Relaxed surfaces of Cu5Ni7 (P63)

Miller indices refer to the conventional cell with roughly a = 4.3 Å, c = 16.3 Å. A slab's termination, or an adsorbate's site, needn't be the most stable one. Unless it was free, the lattice is the bulk crystal's, which may come from another functional.

A (0001) slab (10 Cu and 14 Ni atoms, net moment 0.2 μB), relaxed in r2SCAN with the first 12 atoms held:
24
Lattice="4.3012 0 0 -2.1506 3.725 0 0 0 28.3752" pbc="T T F"
Ni -0.715 1.242 11.086
Ni 1.432 2.485 11.086
Ni -0.718 3.723 11.086
Cu 0.714 1.246 13.157
Cu -1.429 2.483 13.157
Cu 0.714 3.72 13.157
Cu 0 0 15.218
Cu 2.151 1.242 15.219
Ni 0 2.483 15.242
Ni -0.709 1.253 17.259
Ni 1.42 2.485 17.259
Ni -0.711 3.712 17.259
Cu 0 0 7.064
Ni 2.151 1.242 7.142
Cu 0 2.483 7.066
Ni 2.864 0.007 9.112
Ni 0.725 1.241 9.112
Ni 2.863 2.477 9.112
Ni 2.869 0.003 19.241
Ni 0.719 1.239 19.241
Ni 2.864 2.483 19.241
Cu -0.716 1.243 21.29
Cu 1.432 2.483 21.29
Cu -0.716 3.724 21.29

A (0001) slab (10 Cu and 14 Ni atoms, net moment 0.6 μB), relaxed in r2SCAN with the first 12 atoms held:
24
Lattice="4.3012 0 0 -2.1506 3.725 0 0 0 28.3656" pbc="T T F"
Ni -0.709 1.253 11.172
Ni 1.42 2.485 11.172
Ni -0.711 3.712 11.172
Ni 2.868 0.002 13.147
Ni 0.718 1.24 13.147
Ni 2.865 2.483 13.147
Cu 1.436 0.004 15.218
Cu 3.579 1.242 15.218
Cu 1.436 2.479 15.218
Cu 0 0 17.28
Ni 2.151 1.242 17.304
Cu 0 2.483 17.28
Cu 0.712 1.249 7.089
Cu -1.425 2.483 7.089
Cu 0.713 3.717 7.089
Cu 0 0 9.134
Cu 2.151 1.242 9.136
Ni 0 2.483 9.151
Ni 2.86 0.013 19.32
Ni 0.732 1.242 19.32
Ni 2.86 2.47 19.32
Ni -0.711 1.242 21.287
Ni 1.431 2.489 21.287
Ni -0.72 3.72 21.287
